Relaxed point defects in GaS (R-3m)

Each is one defect in a periodic cell, named by the atoms that it adds and removes. Nearby atoms may have rearranged, and its site needn't be the most stable one. Unless it was free, the lattice is the bulk crystal's, which may come from another functional.

Ge in place of one Ga atom (Ga23GeS24, atomic moments summing to 0.6 μB), loosely relaxed in HSE06:
48
Lattice="-5.3825 9.3228 0 -7.1767 2.0717 -7.7521 -8.9709 1.0359 7.7521" pbc="T T T"
Ga -8.929 5.143 -6.62
Ge -12.571 11.253 -6.622
Ga -10.79 8.25 -6.463
S -8.914 3.069 -5.546
S -10.721 6.137 -5.502
S -12.54 9.129 -5.241
S -7.174 2.097 -2.288
S -3.603 2.087 -2.314
S -12.547 5.198 -2.311
S -5.384 5.207 -2.258
S -14.357 8.335 -2.298
S -10.761 8.3 -2.288
S -7.168 8.315 -2.266
S -16.14 11.426 -2.304
S -8.934 5.212 -2.244
Ga -14.38 6.233 -1.31
Ga -12.557 3.131 -1.247
Ga -8.969 3.123 -1.219
Ga -5.38 3.122 -1.222
Ga -10.76 6.23 -1.229
Ga -7.142 6.258 -1.159
Ga -12.556 9.345 -1.236
Ga -8.973 9.344 -1.237
Ga -16.154 9.358 -1.233
Ga -14.393 6.183 1.131
Ga -12.559 3.072 1.191
Ga -8.979 3.083 1.218
Ga -5.373 3.074 1.216
Ga -10.769 6.2 1.205
Ga -16.15 9.315 1.205
Ga -12.56 9.305 1.203
Ga -8.976 9.284 1.2
Ga -7.127 6.194 1.291
S -14.415 4.097 2.201
S -16.146 7.224 2.235
S -12.594 7.212 2.226
S -5.372 0.999 2.276
S -10.789 4.128 2.265
S -7.18 4.09 2.276
S -8.975 7.228 2.282
S -17.934 10.343 2.288
S -14.355 10.333 2.274
S -8.982 3.259 5.245
S -10.806 6.288 5.486
S -12.575 9.354 5.485
Ga -8.972 1.233 6.393
Ga -10.757 4.172 6.445
Ga -12.599 7.298 6.592

Ge in place of one Ga atom (Ga23GeS24, charge -1), relaxed in HSE06:
48
Lattice="-5.3825 9.3228 0 -7.1767 2.0717 -7.7521 -8.9709 1.0359 7.7521" pbc="T T T"
Ga -8.909 5.074 -6.667
Ge -12.529 11.151 -6.721
Ga -10.866 8.244 -6.372
S -8.861 3.026 -5.606
S -10.678 6.067 -5.531
S -12.546 8.775 -4.977
S -7.167 2.119 -2.306
S -3.603 2.095 -2.32
S -12.546 5.217 -2.323
S -10.751 8.312 -2.268
S -14.376 8.382 -2.273
S -16.15 11.442 -2.327
S -8.9 5.244 -2.198
S -5.381 5.238 -2.225
S -7.147 8.346 -2.246
Ga -14.403 6.253 -1.35
Ga -12.579 3.137 -1.267
Ga -8.975 3.127 -1.238
Ga -5.374 3.137 -1.221
Ga -10.758 6.237 -1.227
Ga -8.954 9.349 -1.227
Ga -16.186 9.39 -1.223
Ga -12.551 9.374 -1.241
Ga -7.103 6.316 -1.086
Ga -14.401 6.162 1.092
Ga -8.998 3.044 1.192
Ga -12.575 3.071 1.175
Ga -5.359 3.055 1.217
Ga -10.757 6.201 1.204
Ga -16.186 9.309 1.212
Ga -12.557 9.308 1.199
Ga -8.949 9.277 1.209
Ga -7.051 6.186 1.376
S -14.417 4.106 2.142
S -7.209 4.013 2.242
S -10.791 4.118 2.239
S -16.153 7.201 2.198
S -12.599 7.214 2.193
S -5.367 0.983 2.276
S -8.968 7.218 2.286
S -14.374 10.307 2.269
S -17.947 10.351 2.298
S -8.983 3.371 5.116
S -10.854 6.343 5.515
S -12.608 9.391 5.486
Ga -8.976 1.419 6.407
Ga -10.738 4.198 6.402
Ga -12.637 7.372 6.666

Ge in place of one Ga atom (Ga23GeS24, charge -2, atomic moments summing to 0.5 μB), relaxed in HSE06:
48
Lattice="-5.3825 9.3228 0 -7.1767 2.0717 -7.7521 -8.9709 1.0359 7.7521" pbc="T T T"
Ge -12.68 10.973 -6.797
Ga -8.879 5.072 -6.637
Ga -10.866 8.302 -6.361
S -8.816 3.027 -5.584
S -10.653 6.082 -5.554
S -12.543 8.673 -4.927
S -7.228 8.265 -2.432
S -7.177 2.106 -2.328
S -3.583 2.075 -2.311
S -12.571 5.21 -2.301
S -8.958 5.203 -2.269
S -5.379 5.221 -2.252
S -10.765 8.308 -2.257
S -16.205 11.43 -2.295
S -14.401 8.359 -2.23
Ga -8.995 3.112 -1.259
Ga -14.405 6.233 -1.269
Ga -8.914 9.307 -1.25
Ga -12.633 3.143 -1.207
Ga -5.374 3.124 -1.236
Ga -10.766 6.223 -1.231
Ga -7.15 6.287 -1.169
Ga -16.208 9.385 -1.19
Ga -12.563 9.379 -1.238
Ga -12.646 3.148 1.24
Ga -8.957 3.073 1.165
Ga -5.352 3.091 1.199
Ga -14.354 6.146 1.179
Ga -10.721 6.213 1.199
Ga -16.184 9.334 1.236
Ga -12.523 9.345 1.193
Ga -8.863 9.284 1.187
Ga -7 6.383 1.281
S -5.322 1.013 2.23
S -10.743 4.129 2.21
S -7.188 4.071 2.168
S -16.136 7.232 2.214
S -12.544 7.268 2.19
S -14.298 4.223 2.338
S -8.95 7.245 2.279
S -14.351 10.336 2.252
S -17.947 10.383 2.306
S -8.964 3.332 5.17
S -12.628 9.374 5.483
S -10.865 6.314 5.556
Ga -9.104 1.31 6.369
Ga -10.726 4.161 6.439
Ga -12.667 7.366 6.673

Ge in place of one Ga atom (Ga23GeS24, charge -3), relaxed in HSE06:
48
Lattice="-5.3825 9.3228 0 -7.1767 2.0717 -7.7521 -8.9709 1.0359 7.7521" pbc="T T T"
Ga -10.75 8.45 -6.661
Ga -8.896 5.023 -6.46
S -12.464 9.739 -5.841
S -10.74 6.365 -5.61
S -9.3 3.274 -5.136
S -7.456 8.123 -2.594
S -7.174 2.02 -2.321
S -3.563 2.004 -2.261
S -9.037 5.085 -2.251
S -5.417 5.153 -2.29
S -12.644 5.064 -2.161
S -14.367 8.192 -2.239
S -10.804 8.205 -2.19
S -16.188 11.305 -2.174
Ga -5.391 3.058 -1.268
Ga -7.247 6.205 -1.294
Ga -9.033 2.976 -1.241
Ga -10.833 6.087 -1.158
Ga -16.146 9.292 -1.214
Ga -12.612 9.288 -1.23
Ga -8.945 9.255 -1.189
Ga -14.42 6.096 -1.115
Ga -13.469 3.279 -0.776
Ge -15.867 3.623 0.517
Ga -7.069 6.417 1.127
Ga -8.856 3.15 1.184
Ga -5.309 3.185 1.151
Ga -16.139 9.252 1.219
Ga -12.568 9.332 1.186
Ga -10.7 6.211 1.267
Ga -8.874 9.406 1.275
Ga -12.434 3.169 1.404
Ga -14.341 6.03 1.353
S -5.428 1.102 2.168
S -7.06 4.282 2.181
S -12.49 7.292 2.247
S -16.116 7.208 2.328
S -8.903 7.289 2.267
S -17.911 10.314 2.279
S -14.344 10.369 2.256
S -10.54 4.167 2.363
S -13.956 4.257 2.692
S -12.474 9.197 5.159
S -8.965 3.077 5.379
S -10.75 6.096 5.513
Ga -14.486 10.059 6.073
Ga -12.53 7.274 6.413
Ga -10.71 4.009 6.592
